Relaxed surfaces of LiAcBi (P-6m2)

Miller indices refer to the conventional cell with roughly a = 4.7 Å, c = 4.6 Å. A slab's termination, or an adsorbate's site, needn't be the most stable one. Unless it was free, the lattice is the bulk crystal's, which may come from another functional.

A (10-11) slab (4 Ac, 4 Bi and 4 Li atoms, net moment 1.9 μB), relaxed in PBEsol with the first 6 atoms held:
12
Lattice="4.6833 0 0 2.3416 6.1083 0 0 0 25.9091" pbc="T T F"
Bi 4.683 1.62 10.933
Ac 2.342 4.225 11.438
Li 2.342 0.722 11.944
Bi 4.683 5.035 13.965
Ac 4.683 1.532 14.471
Li 2.342 4.138 14.976
Bi 2.342 4.365 7.938
Ac 2.342 0.682 8.499
Li 4.683 3.414 8.845
Bi 2.342 2.403 17.067
Ac 4.683 5.034 17.296
Li 4.683 1.414 18.051

A (10-10) slab (4 Ac, 4 Bi and 4 Li atoms, net moment 1.3 μB), relaxed in PBEsol with the first 4 atoms held:
12
Lattice="4.5675 0 0 0 4.6833 0 0 0 30.6715" pbc="T T F"
Bi 0 2.342 13.308
Li 0 0 14.66
Ac 2.284 2.342 16.012
Bi 0 0 17.364
Ac 2.284 2.342 8.243
Bi 0 0 9.099
Li 0 2.342 10.626
Ac 2.284 0 11.888
Li 0 2.342 18.736
Ac 2.284 0 20.049
Bi 0 2.342 21.451
Li 0 0 22.857

A (0001) slab (3 Ac, 3 Bi and 3 Li atoms, net moment 0.8 μB), relaxed in PBEsol with the first 3 atoms held:
9
Lattice="4.6833 0 0 -2.3416 4.0559 0 0 0 27.2187" pbc="T T F"
Li 0 0 12.467
Bi 2.342 1.352 12.467
Ac 0 2.704 14.751
Li 0 0 7.309
Bi 2.342 1.352 8.08
Ac 0 2.704 9.978
Bi 2.342 1.352 17.047
Li 0 0 17.102
Ac 0 2.704 19.347

A (20-21) slab (6 Ac, 6 Bi and 6 Li atoms, net moment 2.9 μB), relaxed in PBEsol with the first 8 atoms held:
18
Lattice="4.6833 0 0 2.3416 9.9949 0 0 0 26.6118" pbc="T T F"
Li 2.342 2.529 11.298
Ac 2.342 9.888 11.607
Bi 4.683 7.252 11.916
Li 2.342 6.703 13.151
Ac 4.683 4.067 13.46
Bi 2.342 1.431 13.769
Li 4.683 0.883 15.005
Ac 4.683 8.242 15.314
Ac 2.342 1.212 8.23
Bi 2.342 8.791 8.223
Li 4.683 8.283 9.454
Bi 4.683 3.134 9.889
Ac 2.342 5.701 9.913
Bi 2.342 5.609 15.677
Ac 2.342 2.399 16.973
Li 4.683 5.048 17.041
Bi 2.342 9.847 17.544
Li 4.683 9.171 18.812

A (11-22) slab (7 Ac, 7 Bi and 7 Li atoms, net moment 1.8 μB), relaxed in PBEsol:
21
Lattice="6.5418 0 0 0 8.1117 0 0 0 25.6096" pbc="T T F"
Li 1.676 4.002 7.799
Bi 1.728 6.736 7.839
Ac 4.865 5.451 8.142
Li 0.037 0.024 9.451
Bi 6.45 2.718 9.485
Ac 3.153 1.343 9.61
Ac 1.631 5.388 11.092
Bi 4.901 6.793 11.182
Li 4.923 4.064 11.273
Ac 6.46 1.352 12.805
Bi 3.189 2.688 12.805
Li 3.189 8.098 12.805
Li 1.455 4.064 14.337
Bi 1.477 6.793 14.428
Ac 4.747 5.388 14.518
Ac 3.225 1.343 16
Bi 6.47 2.718 16.125
Li 6.341 0.024 16.158
Ac 1.513 5.451 17.468
Li 4.702 4.002 17.811
Bi 4.65 6.736 17.77

A (30-31) slab (8 Ac, 8 Bi and 8 Li atoms, net moment 2.1 μB), relaxed in PBEsol with the first 12 atoms held:
24
Lattice="4.6833 0 0 2.3416 14.2901 0 0 0 26.819" pbc="T T F"
Li 2.342 3.229 11.141
Bi 4.683 7.992 11.141
Ac 4.683 0.655 11.789
Li 2.342 7.608 12.437
Bi 4.683 12.372 12.437
Ac 4.683 5.035 13.085
Bi 2.342 2.461 13.734
Li 2.342 11.988 13.734
Ac 4.683 9.414 14.382
Li 4.683 2.077 15.03
Bi 2.342 6.841 15.03
Ac 4.683 13.794 15.678
Ac 2.342 1.497 8.271
Bi 2.342 13.392 8.577
Ac 2.342 6.069 9.589
Bi 4.683 3.591 9.673
Li 4.683 13.044 9.858
Ac 2.342 10.551 10.653
Li 4.683 6.451 16.42
Bi 2.342 11.233 16.356
Ac 2.342 3.841 16.762
Bi 4.683 1.415 17.695
Li 4.683 10.816 17.736
Li 2.342 0.907 19.006
